Relaxed structures from a DFT study of interstitial H next to interstitial N in HfO2 (P21/c)

They can include metastable forms and reference structures, such as a clean host or a free molecule. Learned potentials proposed many of the starting structures, and made any amorphous part.

A periodic cell (HHf48NO96, charge +3, net moment 1 μB), relaxed in HSE06:
146
Lattice="-4.2463 10.3485 -5.2284 4.2463 10.3485 5.2284 11.134 -5.1742 -5.2284" pbc="T T T"
Hf 7.749 7.613 -8.993
O 6.355 6.403 -7.941
O 6.652 3.868 -7.721
O 6.697 9.092 -7.717
O 3.428 6.852 -7.065
O 8.508 1.736 -7.024
Hf 5.056 2.764 -6.751
Hf 0 7.988 -6.752
O 8.5 7.043 -6.669
Hf 5.087 7.978 -6.746
Hf 7.345 0.206 -6.299
Hf 7.243 5.215 -6.312
Hf 2.21 5.384 -6.322
Hf 2.2 10.557 -6.334
Hf 7.192 10.637 -6.326
O 9.084 4.384 -6.059
O 9.064 -0.874 -6.029
O 3.935 4.288 -6.014
O 8.815 9.074 -5.954
O -1.205 9.485 -6.001
O 3.905 9.463 -6.038
N 8.206 7.901 -5.684
O 10.928 6.489 -5.356
O 10.898 -3.834 -5.342
O 5.77 1.336 -5.334
O 10.9 1.317 -5.341
O 0.642 6.502 -5.343
O 5.813 6.509 -5.349
O 10.87 11.648 -5.333
O 0.637 11.679 -5.346
O 5.736 11.725 -5.349
O 6.252 3.846 -5.114
O 1.118 9.019 -5.126
O 6.156 9.103 -5.091
O 2.95 11.229 -4.459
O 8.102 11.209 -4.505
O 8.081 0.866 -4.419
O 2.961 6.072 -4.445
O -2.182 11.25 -4.326
Hf 9.784 -0.211 -4.153
O 7.976 5.821 -4.222
Hf -0.453 10.131 -4.154
Hf 9.797 15.295 -4.151
Hf 9.962 4.914 -4.144
Hf 4.641 4.978 -4.126
Hf 4.625 10.142 -4.115
Hf 9.824 10.179 -4.058
Hf 1.836 12.734 -3.76
Hf 6.887 2.343 -3.69
Hf 12.056 2.324 -3.702
H 7.661 5.078 -3.68
Hf 12.045 7.545 -3.694
Hf 1.765 7.552 -3.708
Hf 6.879 7.648 -3.697
Hf 6.891 12.723 -3.712
Hf 12.041 12.717 -3.699
O 8.646 -1.736 -3.417
O 3.48 3.483 -3.392
O 8.618 3.492 -3.44
O -1.641 8.633 -3.414
O 3.467 8.654 -3.392
O 3.526 13.803 -3.435
O 8.608 13.8 -3.413
O 8.601 8.707 -3.35
O -1.621 13.805 -3.3
O 10.457 6.415 -2.752
O 5.324 1.259 -2.728
O 10.43 1.267 -2.722
O 0.191 6.445 -2.729
O 5.325 6.453 -2.738
O 0.225 11.624 -2.741
O 5.322 11.599 -2.727
O 10.451 11.586 -2.71
O 5.338 16.783 -2.725
O 5.815 -1.26 -2.512
O 0.668 3.925 -2.507
O 5.826 3.942 -2.519
O 10.958 3.899 -2.521
O 0.674 9.108 -2.513
O 5.803 9.081 -2.496
O 10.944 9.087 -2.508
O 0.774 14.292 -2.529
O 5.822 14.258 -2.506
O 7.644 12.012 -1.855
O 12.81 1.58 -1.84
O 2.513 1.706 -1.798
O 7.639 1.723 -1.823
O 2.521 6.869 -1.827
O 7.633 6.908 -1.822
O 12.77 6.88 -1.833
O 2.509 12.071 -1.827
O 2.525 17.26 -1.8
Hf -0.592 13.12 -1.61
Hf -0.898 2.797 -1.548
Hf 4.233 2.8 -1.529
Hf 9.326 2.846 -1.536
Hf -0.892 7.967 -1.544
Hf 4.234 7.955 -1.525
Hf 9.352 7.978 -1.507
Hf 4.247 13.148 -1.525
Hf 1.33 0.213 -1.073
Hf 1.337 5.391 -1.105
Hf 6.45 5.416 -1.077
Hf 11.597 5.384 -1.08
Hf 1.402 10.53 -1.096
Hf 6.446 10.55 -1.069
Hf 1.379 15.781 -1.081
O 3.029 4.263 -0.765
O 8.171 4.331 -0.811
O 13.296 4.266 -0.79
O 3.07 9.458 -0.785
O 8.166 9.459 -0.77
O 3.053 14.645 -0.8
O 4.873 6.496 -0.104
O 10.032 6.507 -0.115
O 4.88 11.673 -0.107
O 0.241 3.838 0.108
O 5.369 3.847 0.097
O 10.492 3.856 0.099
O 0.271 8.979 0.095
O 5.367 9.011 0.126
O 10.498 9.021 0.11
O 0.161 14.212 0.061
O 5.372 14.188 0.11
O 0.236 19.355 0.128
O 2.088 6.029 0.781
O 7.205 6.064 0.805
O 12.357 6.057 0.783
O 2.071 11.198 0.808
O 7.213 11.249 0.787
O 2.071 16.393 0.807
Hf 3.802 4.967 1.069
Hf 8.93 4.978 1.085
Hf 3.801 10.125 1.111
Hf 8.911 10.129 1.088
Hf 3.809 15.307 1.082
Hf 11.154 7.546 1.52
Hf 6.026 7.557 1.537
Hf 6.019 12.718 1.534
O 2.607 8.613 1.831
O 7.727 8.657 1.841
O 2.602 13.813 1.801
O 4.459 6.423 2.51
O 4.449 11.604 2.507
O 4.916 9.095 2.752
Hf 3.353 7.956 3.704

A periodic cell (HHf48NO96, charge +2), relaxed in HSE06:
146
Lattice="-4.2463 10.3485 -5.2284 4.2463 10.3485 5.2284 11.134 -5.1742 -5.2284" pbc="T T T"
Hf 7.787 7.53 -8.933
O 6.186 6.437 -7.95
O 6.688 3.924 -7.725
O 6.692 9.083 -7.729
O 8.554 6.781 -7.064
O 3.381 6.901 -7.038
O 8.536 1.902 -6.806
Hf 5.092 2.802 -6.75
Hf -0.012 7.972 -6.758
Hf 5.088 8.005 -6.762
Hf 7.268 0.095 -6.251
Hf 2.206 5.381 -6.334
Hf 7.205 5.454 -6.328
Hf 2.224 10.58 -6.339
Hf 7.348 10.555 -6.314
O 9.077 -0.813 -6.077
O 8.863 4.021 -6.028
O 3.912 4.292 -6.042
O -1.206 9.46 -6.017
O 3.939 9.504 -6.049
O 9.055 9.451 -6.014
N 8.404 2.74 -5.675
O 10.925 1.33 -5.367
O 10.896 -3.853 -5.338
O 5.768 1.338 -5.343
O 0.642 6.502 -5.349
O 5.74 6.54 -5.343
O 10.873 6.484 -5.338
O 0.644 11.674 -5.35
O 5.784 11.681 -5.348
O 10.9 11.694 -5.334
O 6.174 3.905 -5.103
O 1.13 9.018 -5.141
O 6.249 9.028 -5.117
H 9.094 2.367 -5.013
O 2.958 6.043 -4.453
O 8.103 6.045 -4.493
O -2.158 11.228 -4.45
O 2.962 11.232 -4.436
O 8.107 11.228 -4.438
O 8.037 0.751 -4.348
Hf -0.436 10.159 -4.179
Hf 9.783 15.313 -4.151
Hf 9.811 -0.246 -4.131
Hf 4.649 4.953 -4.12
Hf 9.832 5.022 -4.073
Hf 9.806 10.131 -4.134
Hf 4.686 10.152 -4.147
Hf 1.844 7.553 -3.766
Hf 6.896 2.394 -3.73
Hf 12.038 2.363 -3.7
Hf 6.897 7.552 -3.704
Hf 12.043 7.56 -3.688
Hf 1.786 12.728 -3.703
Hf 6.907 12.718 -3.71
Hf 12.005 12.789 -3.743
O 8.64 -1.758 -3.446
O 3.473 3.472 -3.402
O 8.622 3.516 -3.389
O -1.594 8.641 -3.359
O 3.531 8.625 -3.439
O 8.613 8.634 -3.41
O -1.647 13.803 -3.396
O 3.487 13.828 -3.399
O 8.641 13.787 -3.422
O 10.45 1.257 -2.754
O 0.235 6.45 -2.754
O 5.325 1.267 -2.739
O 5.326 6.426 -2.727
O 10.455 6.425 -2.712
O 0.213 11.608 -2.727
O 5.333 11.609 -2.729
O 10.578 11.59 -2.701
O 5.321 16.776 -2.73
O 5.806 -1.252 -2.515
O 0.677 3.934 -2.51
O 5.803 3.907 -2.498
O 10.947 3.926 -2.512
O 0.787 9.132 -2.543
O 5.818 9.086 -2.499
O 10.913 9.061 -2.483
O 0.671 14.272 -2.481
O 5.815 14.262 -2.513
O 2.52 1.704 -1.827
O 7.639 1.74 -1.828
O 12.77 1.705 -1.832
O 2.504 6.898 -1.825
O 7.648 6.851 -1.846
O 12.761 6.907 -1.794
O 7.661 12.036 -1.831
O 2.528 12.085 -1.809
O 2.507 17.232 -1.794
Hf -0.589 7.96 -1.644
Hf -0.885 2.8 -1.532
Hf 4.242 2.789 -1.532
Hf 9.358 2.805 -1.521
Hf 4.242 7.97 -1.524
Hf 9.322 7.959 -1.521
Hf -0.899 13.14 -1.528
Hf 4.249 13.163 -1.528
Hf 1.337 0.223 -1.101
Hf 1.38 5.354 -1.079
Hf 6.452 5.376 -1.081
Hf 11.592 5.385 -1.071
Hf 1.378 10.611 -1.082
Hf 6.456 10.559 -1.089
Hf 1.327 15.738 -1.07
O 3.063 4.282 -0.784
O 8.175 4.295 -0.789
O 13.312 4.302 -0.802
O 3.052 9.475 -0.802
O 8.173 9.463 -0.786
O 3.043 14.66 -0.779
O 4.881 6.498 -0.11
O 10.017 6.512 -0.109
O 4.885 11.678 -0.117
O 0.24 3.824 0.105
O 5.369 3.839 0.124
O 10.497 3.844 0.106
O 0.172 9.036 0.061
O 5.364 9.012 0.114
O 10.486 9.018 0.11
O 0.239 14.188 0.13
O 5.365 14.191 0.102
O 0.246 19.365 0.113
O 2.081 6.036 0.804
O 12.315 6.026 0.816
O 7.207 6.064 0.791
O 2.069 11.224 0.806
O 7.199 11.232 0.793
O 2.064 16.419 0.899
Hf 3.803 4.952 1.106
Hf 8.917 4.96 1.082
Hf 3.803 10.133 1.086
Hf 8.895 10.141 1.104
Hf 3.795 15.304 1.074
Hf 6.018 7.542 1.533
Hf 11.136 7.536 1.539
Hf 6.014 12.722 1.522
O 2.6 8.64 1.804
O 7.724 8.644 1.828
O 2.618 13.802 1.81
O 4.445 6.43 2.509
O 4.441 11.616 2.5
O 4.913 9.098 2.725
Hf 3.348 7.973 3.685

A periodic cell (HHf48NO96), relaxed in HSE06:
146
Lattice="-4.2463 10.3485 -5.2284 4.2463 10.3485 5.2284 11.134 -5.1742 -5.2284" pbc="T T T"
Hf 7.778 7.554 -8.922
O 6.205 6.434 -7.948
O 6.681 3.916 -7.724
O 6.685 9.095 -7.732
O 8.524 1.709 -7.038
O 3.382 6.904 -7.021
O 8.524 6.894 -7.043
Hf 5.113 2.79 -6.761
Hf -0.016 7.98 -6.767
Hf 5.107 7.983 -6.745
Hf 7.339 0.211 -6.314
Hf 2.217 5.376 -6.326
Hf 7.341 5.39 -6.319
Hf 2.212 10.567 -6.313
Hf 7.331 10.556 -6.304
O 3.958 9.536 -6.072
O 9.054 -0.88 -6.025
O 3.941 4.295 -6.049
O 9.053 4.299 -6.035
O -1.194 9.473 -6.022
O 9.058 9.473 -6.024
O 0.645 6.515 -5.354
O 10.895 -3.835 -5.328
O 5.765 1.323 -5.342
O 10.897 1.334 -5.342
O 5.764 6.496 -5.342
O 10.891 6.522 -5.343
O 0.64 11.687 -5.34
O 5.76 11.669 -5.326
O 10.895 11.677 -5.335
O 6.246 3.831 -5.116
O 1.126 9.019 -5.127
O 6.253 9.012 -5.13
O 8.08 0.869 -4.421
O 2.904 5.934 -4.427
O 8.085 6.041 -4.439
O -2.163 11.228 -4.418
O 2.926 11.183 -4.376
O 8.085 11.217 -4.423
Hf 4.672 4.942 -4.155
Hf 9.8 -0.215 -4.139
Hf 9.793 4.957 -4.14
Hf -0.442 10.127 -4.141
Hf 4.645 10.093 -4.127
Hf 9.808 10.127 -4.142
Hf 9.793 15.306 -4.125
Hf 1.792 7.517 -3.754
Hf 6.9 2.373 -3.695
Hf 12.018 2.379 -3.69
Hf 6.912 7.547 -3.719
Hf 12.046 7.534 -3.721
O 3.638 8.37 -3.677
Hf 1.772 12.742 -3.69
Hf 6.888 12.704 -3.695
Hf 12.029 12.723 -3.692
O 8.623 -1.72 -3.416
O 3.505 3.431 -3.425
O 8.618 3.457 -3.41
O -1.637 8.641 -3.41
O 8.637 8.621 -3.426
O -1.645 13.83 -3.419
O 3.504 13.807 -3.436
O 8.611 13.8 -3.412
O 5.327 1.252 -2.727
O 10.453 1.259 -2.725
O 0.196 6.425 -2.73
O 5.354 6.398 -2.731
O 10.472 6.427 -2.734
O 0.189 11.595 -2.731
O 5.31 11.594 -2.712
O 10.457 11.599 -2.725
O 5.327 16.784 -2.737
O 5.802 -1.25 -2.505
O 0.685 3.915 -2.499
O 5.806 3.909 -2.5
O 10.928 3.916 -2.49
O 0.691 9.075 -2.51
O 5.87 9.061 -2.529
O 10.946 9.087 -2.504
O 0.655 14.303 -2.517
O 5.802 14.268 -2.506
O 2.536 6.862 -1.886
O 2.517 1.714 -1.811
O 7.626 1.737 -1.792
O 12.768 1.697 -1.812
O 7.657 6.876 -1.826
O 12.793 6.864 -1.835
O 7.637 12.05 -1.812
O 2.504 17.256 -1.826
N 3.325 9.909 -1.656
O 2.39 12.273 -1.741
Hf 4.272 7.912 -1.635
Hf -0.89 2.81 -1.521
Hf 4.237 2.8 -1.524
Hf 9.362 2.795 -1.517
Hf -0.892 7.976 -1.528
Hf 9.366 7.97 -1.538
Hf -0.892 13.165 -1.531
Hf 4.208 13.199 -1.522
H 3.87 10.661 -1.252
Hf 1.344 0.224 -1.055
Hf 1.336 5.4 -1.098
Hf 6.475 5.379 -1.089
Hf 11.591 5.386 -1.086
Hf 6.46 10.549 -1.087
Hf 1.303 10.574 -1.114
Hf 1.329 15.754 -1.094
O 3.053 4.307 -0.808
O 8.191 4.305 -0.802
O 13.299 4.294 -0.77
O 8.175 9.465 -0.804
O 3.08 14.732 -0.82
O 2.858 9.135 -0.517
O 4.91 6.517 -0.133
O 10.022 6.504 -0.121
O 4.853 11.684 -0.104
O 10.497 3.835 0.117
O 0.242 3.853 0.112
O 5.366 3.853 0.114
O 0.21 9.028 0.12
O 10.49 9.015 0.112
O 5.318 9.051 0.114
O 0.252 14.199 0.107
O 5.353 14.184 0.108
O 0.236 19.368 0.13
O 2.091 6.093 0.773
O 7.209 6.054 0.799
O 12.326 6.052 0.808
O 2.113 11.214 0.76
O 7.187 11.216 0.795
O 2.073 16.407 0.801
Hf 3.79 4.976 1.077
Hf 8.932 4.966 1.08
Hf 8.92 10.137 1.082
Hf 3.792 15.321 1.089
Hf 3.812 10.122 1.21
Hf 6.018 7.55 1.511
Hf 11.148 7.553 1.529
Hf 6.023 12.727 1.529
O 7.728 8.647 1.808
O 2.622 13.81 1.805
O 2.575 8.677 1.901
O 4.44 6.457 2.489
O 4.456 11.607 2.531
O 4.924 9.096 2.757
Hf 3.341 7.97 3.733

A periodic cell (HHf48NO96, charge +3, net moment 1 μB), relaxed in DD-r2SCAN (22% exact exchange):
146
Lattice="-4.2408 10.328 -5.2028 4.2408 10.328 5.2028 11.0645 -5.164 -5.2028" pbc="T T T"
Hf 7.683 7.601 -8.946
O 6.285 6.397 -7.895
O 6.602 3.869 -7.689
O 6.647 9.078 -7.679
O 8.429 1.757 -6.97
O 3.371 6.865 -7.009
Hf 5.014 2.761 -6.716
O 8.435 7.036 -6.654
Hf -0.021 7.972 -6.717
Hf 5.041 7.961 -6.711
Hf 7.287 0.207 -6.268
Hf 7.191 5.211 -6.286
Hf 2.175 5.374 -6.289
Hf 2.167 10.536 -6.302
Hf 7.134 10.615 -6.291
O 9.014 -0.847 -6.016
O 3.912 4.305 -6.003
O 9.03 4.396 -6.043
O -1.205 9.489 -5.988
O 3.883 9.472 -6.028
O 8.755 9.065 -5.931
N 8.149 7.889 -5.662
O 10.82 -3.822 -5.309
O 5.718 1.339 -5.302
O 10.821 1.321 -5.308
O 0.614 6.495 -5.31
O 5.766 6.501 -5.316
O 10.848 6.485 -5.324
O 10.791 11.629 -5.303
O 0.61 11.663 -5.315
O 5.682 11.705 -5.315
O 6.213 3.84 -5.093
O 1.102 9.003 -5.104
O 6.113 9.085 -5.066
O 8.035 11.177 -4.467
O 8.012 0.846 -4.377
O 2.916 6.041 -4.402
O 2.901 11.184 -4.414
O -2.199 11.213 -4.287
O 7.92 5.813 -4.194
Hf 9.724 -0.205 -4.13
Hf 9.898 4.911 -4.122
Hf 4.606 4.974 -4.106
Hf -0.463 10.117 -4.131
Hf 4.59 10.129 -4.092
Hf 9.736 15.272 -4.129
Hf 9.762 10.163 -4.037
Hf 6.84 2.345 -3.672
Hf 11.982 2.327 -3.684
H 7.595 5.079 -3.654
Hf 1.741 7.543 -3.688
Hf 11.97 7.537 -3.675
Hf 6.829 7.638 -3.675
Hf 1.813 12.715 -3.742
Hf 6.843 12.706 -3.691
Hf 11.967 12.697 -3.68
O 8.608 -1.751 -3.418
O 3.468 3.457 -3.394
O 8.578 3.471 -3.438
O -1.631 8.598 -3.414
O 3.454 8.616 -3.395
O 3.512 13.756 -3.436
O 8.568 13.758 -3.411
O 8.557 8.676 -3.342
O -1.616 13.771 -3.297
O 5.283 1.258 -2.709
O 10.362 1.266 -2.702
O 0.173 6.433 -2.709
O 5.284 6.441 -2.719
O 10.388 6.404 -2.73
O 0.211 11.599 -2.724
O 5.279 11.578 -2.706
O 10.384 11.566 -2.69
O 5.294 16.752 -2.705
O 5.783 -1.252 -2.502
O 0.661 3.922 -2.498
O 5.796 3.942 -2.511
O 10.903 3.896 -2.51
O 0.667 9.094 -2.503
O 5.769 9.07 -2.485
O 10.887 9.075 -2.499
O 5.789 14.236 -2.496
O 0.765 14.269 -2.521
O 12.731 1.593 -1.818
O 2.478 1.728 -1.769
O 7.578 1.745 -1.793
O 2.484 6.882 -1.798
O 7.576 6.913 -1.794
O 12.686 6.89 -1.804
O 7.585 12.013 -1.825
O 2.471 12.076 -1.796
O 2.487 17.253 -1.769
Hf -0.595 13.096 -1.601
Hf -0.899 2.792 -1.537
Hf 4.208 2.795 -1.522
Hf 9.275 2.841 -1.526
Hf 4.207 7.941 -1.515
Hf -0.894 7.952 -1.534
Hf 9.301 7.962 -1.496
Hf 4.22 13.122 -1.515
Hf 1.316 0.213 -1.067
Hf 1.322 5.381 -1.098
Hf 6.411 5.405 -1.068
Hf 11.533 5.374 -1.074
Hf 1.386 10.511 -1.091
Hf 6.407 10.53 -1.061
Hf 1.365 15.75 -1.075
O 3.025 4.28 -0.781
O 8.142 4.347 -0.824
O 13.239 4.279 -0.802
O 3.066 9.469 -0.801
O 8.135 9.463 -0.781
O 3.049 14.643 -0.814
O 4.841 6.491 -0.099
O 9.973 6.499 -0.106
O 4.846 11.657 -0.099
O 0.244 3.832 0.104
O 5.347 3.841 0.092
O 10.445 3.849 0.096
O 0.273 8.965 0.091
O 5.343 8.995 0.124
O 10.451 9.004 0.107
O 0.166 14.187 0.058
O 5.35 14.162 0.107
O 0.24 19.317 0.123
O 2.063 6.002 0.793
O 7.155 6.033 0.823
O 12.281 6.028 0.8
O 2.043 11.158 0.824
O 7.162 11.209 0.805
O 2.044 16.34 0.823
Hf 3.785 4.965 1.065
Hf 8.888 4.975 1.082
Hf 3.783 10.113 1.107
Hf 8.87 10.116 1.085
Hf 3.792 15.284 1.079
Hf 5.996 7.549 1.531
Hf 11.1 7.538 1.515
Hf 5.989 12.7 1.528
O 2.611 8.581 1.805
O 7.707 8.622 1.815
O 2.608 13.767 1.775
O 4.436 6.411 2.502
O 4.425 11.582 2.502
O 4.903 9.082 2.734
Hf 3.347 7.941 3.687

A periodic cell (HHf48NO96, charge +2), relaxed in DD-r2SCAN (22% exact exchange):
146
Lattice="-4.2408 10.328 -5.2028 4.2408 10.328 5.2028 11.0645 -5.164 -5.2028" pbc="T T T"
Hf 7.72 7.519 -8.89
O 6.125 6.423 -7.904
O 6.64 3.917 -7.687
O 6.643 9.067 -7.695
O 8.482 6.779 -7.016
O 3.327 6.913 -6.983
O 8.472 1.899 -6.78
Hf 5.049 2.795 -6.715
Hf -0.032 7.954 -6.725
Hf 5.044 7.988 -6.727
Hf 2.174 5.369 -6.304
Hf 7.147 5.44 -6.293
Hf 7.29 10.532 -6.283
Hf 2.192 10.556 -6.307
Hf 7.216 0.097 -6.226
O 9.027 -0.792 -6.063
O 8.804 4.018 -6.001
O 3.891 4.31 -6.033
O 9.004 9.45 -6
O -1.205 9.462 -6.006
O 3.916 9.507 -6.036
N 8.345 2.735 -5.648
O 10.819 -3.842 -5.306
O 5.721 1.338 -5.311
O 10.847 1.331 -5.336
O 0.615 6.492 -5.319
O 5.688 6.529 -5.309
O 10.795 6.472 -5.309
O 0.62 11.655 -5.319
O 5.733 11.66 -5.314
O 10.824 11.672 -5.301
O 6.131 3.896 -5.077
O 1.114 8.999 -5.12
O 6.209 9.008 -5.095
H 9.034 2.365 -4.993
O 8.038 6.021 -4.456
O 2.911 6.009 -4.41
O -2.174 11.188 -4.413
O 2.919 11.19 -4.394
O 8.039 11.186 -4.397
O 7.979 0.747 -4.318
Hf -0.446 10.143 -4.158
Hf 9.752 -0.24 -4.111
Hf 4.614 4.948 -4.097
Hf 9.77 5.014 -4.05
Hf 4.651 10.136 -4.124
Hf 9.746 10.115 -4.112
Hf 9.724 15.286 -4.128
Hf 6.847 2.394 -3.707
Hf 11.966 2.363 -3.682
Hf 1.822 7.542 -3.749
Hf 6.849 7.542 -3.684
Hf 11.97 7.548 -3.67
Hf 1.763 12.707 -3.684
Hf 6.86 12.697 -3.691
Hf 11.935 12.764 -3.724
O 8.599 -1.769 -3.445
O 3.46 3.444 -3.404
O 8.576 3.499 -3.376
O -1.589 8.613 -3.355
O 3.518 8.587 -3.441
O 8.574 8.599 -3.408
O 8.604 13.738 -3.423
O -1.637 13.759 -3.396
O 3.473 13.78 -3.398
O 5.285 1.263 -2.721
O 10.383 1.254 -2.734
O 0.222 6.433 -2.737
O 5.285 6.412 -2.707
O 10.389 6.412 -2.693
O 0.197 11.582 -2.709
O 5.292 11.585 -2.709
O 10.507 11.57 -2.682
O 5.28 16.742 -2.711
O 5.775 -1.246 -2.507
O 0.671 3.928 -2.501
O 5.772 3.903 -2.487
O 10.892 3.921 -2.503
O 10.858 9.048 -2.476
O 0.778 9.115 -2.535
O 5.787 9.072 -2.49
O 0.666 14.245 -2.473
O 5.785 14.237 -2.504
O 2.486 1.723 -1.799
O 12.687 1.722 -1.804
O 7.583 1.754 -1.801
O 2.469 6.909 -1.796
O 7.59 6.858 -1.817
O 12.678 6.915 -1.766
O 7.601 12.036 -1.801
O 2.493 12.083 -1.78
O 2.474 17.219 -1.767
Hf -0.592 7.942 -1.635
Hf -0.886 2.792 -1.523
Hf 4.216 2.782 -1.523
Hf 9.309 2.798 -1.51
Hf 9.274 7.942 -1.512
Hf 4.216 7.953 -1.515
Hf -0.899 13.112 -1.52
Hf 4.224 13.134 -1.519
Hf 1.324 0.22 -1.095
Hf 1.366 5.342 -1.075
Hf 6.414 5.363 -1.074
Hf 11.53 5.373 -1.065
Hf 6.418 10.536 -1.083
Hf 1.364 10.587 -1.077
Hf 1.315 15.704 -1.065
O 3.06 4.298 -0.799
O 8.145 4.306 -0.797
O 13.257 4.315 -0.814
O 3.048 9.478 -0.815
O 8.145 9.467 -0.8
O 3.038 14.651 -0.792
O 4.849 6.489 -0.103
O 9.96 6.502 -0.103
O 4.852 11.658 -0.109
O 0.244 3.817 0.1
O 5.346 3.83 0.12
O 10.452 3.835 0.103
O 0.175 9.017 0.058
O 5.343 8.994 0.11
O 10.44 8.999 0.106
O 0.243 14.158 0.125
O 5.344 14.162 0.098
O 0.25 19.326 0.108
O 2.056 6.005 0.818
O 7.158 6.032 0.807
O 12.242 5.995 0.833
O 2.043 11.18 0.821
O 7.15 11.19 0.809
O 2.044 16.37 0.91
Hf 3.787 4.947 1.101
Hf 8.876 4.955 1.079
Hf 3.788 10.118 1.082
Hf 8.856 10.125 1.099
Hf 3.781 15.277 1.07
Hf 5.99 7.531 1.526
Hf 11.084 7.527 1.531
Hf 5.986 12.701 1.515
O 2.606 8.603 1.778
O 7.706 8.607 1.801
O 2.623 13.755 1.784
O 4.423 6.415 2.503
O 4.419 11.59 2.495
O 4.902 9.082 2.708
Hf 3.343 7.955 3.67

A periodic cell (HHf48NO96), relaxed in DD-r2SCAN (22% exact exchange):
146
Lattice="-4.2408 10.328 -5.2028 4.2408 10.328 5.2028 11.0645 -5.164 -5.2028" pbc="T T T"
Hf 7.711 7.543 -8.88
O 6.145 6.42 -7.904
O 6.632 3.911 -7.693
O 6.635 9.08 -7.699
O 8.448 1.725 -6.988
O 3.329 6.912 -6.968
O 8.448 6.901 -6.992
Hf 5.07 2.783 -6.728
Hf -0.034 7.961 -6.735
Hf 5.062 7.964 -6.709
Hf 7.283 0.208 -6.284
Hf 2.186 5.362 -6.297
Hf 7.285 5.377 -6.29
Hf 2.181 10.544 -6.284
Hf 7.274 10.532 -6.273
O 3.933 9.536 -6.058
O 9.006 -0.859 -6.013
O 3.919 4.31 -6.04
O 9.006 4.31 -6.025
O -1.192 9.475 -6.012
O 9.01 9.474 -6.012
O 10.82 -3.824 -5.298
O 5.715 1.323 -5.312
O 10.822 1.334 -5.312
O 0.62 6.504 -5.323
O 5.715 6.485 -5.312
O 10.816 6.509 -5.314
O 5.709 11.647 -5.295
O 0.615 11.666 -5.31
O 10.82 11.656 -5.305
O 6.206 3.823 -5.098
O 1.111 9 -5.108
O 6.212 8.993 -5.109
O 8.014 0.848 -4.383
O 2.862 5.903 -4.389
O 8.018 6.008 -4.4
O -2.18 11.187 -4.381
O 8.018 11.175 -4.383
O 2.886 11.147 -4.343
Hf 9.742 -0.211 -4.118
Hf 4.637 4.937 -4.135
Hf 9.735 4.95 -4.12
Hf -0.451 10.11 -4.122
Hf 4.608 10.077 -4.104
Hf 9.749 10.111 -4.122
Hf 9.735 15.28 -4.105
Hf 6.854 2.372 -3.68
Hf 11.947 2.379 -3.673
Hf 1.774 7.507 -3.738
Hf 6.867 7.534 -3.704
Hf 11.975 7.524 -3.704
O 3.624 8.338 -3.678
Hf 1.75 12.72 -3.673
Hf 6.842 12.683 -3.678
Hf 11.958 12.701 -3.676
O 8.583 -1.736 -3.416
O 3.493 3.403 -3.429
O 8.58 3.43 -3.411
O -1.625 8.604 -3.413
O 8.6 8.583 -3.429
O -1.634 13.785 -3.42
O 3.489 13.759 -3.436
O 8.574 13.753 -3.414
O 5.287 1.247 -2.71
O 10.388 1.255 -2.707
O 0.182 6.411 -2.713
O 5.316 6.382 -2.714
O 10.407 6.413 -2.717
O 0.174 11.571 -2.714
O 5.272 11.572 -2.695
O 10.391 11.574 -2.708
O 5.286 16.749 -2.719
O 5.772 -1.245 -2.5
O 0.68 3.91 -2.493
O 5.776 3.903 -2.495
O 10.873 3.911 -2.483
O 5.84 9.046 -2.521
O 0.686 9.058 -2.503
O 10.892 9.071 -2.498
O 5.771 14.242 -2.499
O 0.651 14.277 -2.512
O 2.51 6.865 -1.868
O 2.486 1.73 -1.786
O 12.685 1.714 -1.785
O 7.569 1.754 -1.768
O 7.6 6.883 -1.799
O 12.712 6.87 -1.811
O 7.58 12.049 -1.784
O 2.472 17.242 -1.801
N 3.31 9.898 -1.674
O 2.363 12.26 -1.718
Hf 4.249 7.895 -1.627
Hf -0.889 2.802 -1.514
Hf 4.213 2.791 -1.518
Hf 9.312 2.786 -1.51
Hf -0.891 7.957 -1.521
Hf 9.318 7.951 -1.531
Hf -0.891 13.136 -1.524
Hf 4.184 13.168 -1.515
H 3.848 10.646 -1.271
Hf 1.332 0.221 -1.052
Hf 1.326 5.387 -1.096
Hf 6.439 5.365 -1.086
Hf 11.529 5.373 -1.081
Hf 6.426 10.526 -1.084
Hf 1.291 10.551 -1.109
Hf 1.318 15.72 -1.091
O 3.049 4.317 -0.823
O 8.163 4.317 -0.816
O 13.246 4.307 -0.784
O 8.148 9.468 -0.82
O 3.076 14.721 -0.836
O 2.845 9.129 -0.529
O 4.879 6.507 -0.129
O 9.966 6.493 -0.116
O 4.821 11.66 -0.1
O 0.248 3.845 0.106
O 5.346 3.843 0.107
O 10.451 3.826 0.111
O 0.215 9.008 0.115
O 5.295 9.031 0.103
O 10.446 8.995 0.105
O 0.257 14.168 0.1
O 5.332 14.152 0.1
O 0.242 19.328 0.123
O 7.16 6.021 0.813
O 12.253 6.021 0.822
O 2.073 6.066 0.782
O 2.093 11.18 0.769
O 7.139 11.172 0.808
O 2.052 16.354 0.813
Hf 3.776 4.97 1.07
Hf 8.891 4.959 1.075
Hf 8.881 10.121 1.076
Hf 3.779 15.295 1.082
Hf 3.798 10.105 1.2
Hf 5.991 7.539 1.502
Hf 11.096 7.542 1.521
Hf 5.996 12.705 1.519
O 7.71 8.609 1.779
O 2.628 13.765 1.778
O 2.579 8.643 1.876
O 4.419 6.442 2.48
O 4.435 11.582 2.522
O 4.915 9.08 2.736
Hf 3.337 7.952 3.714
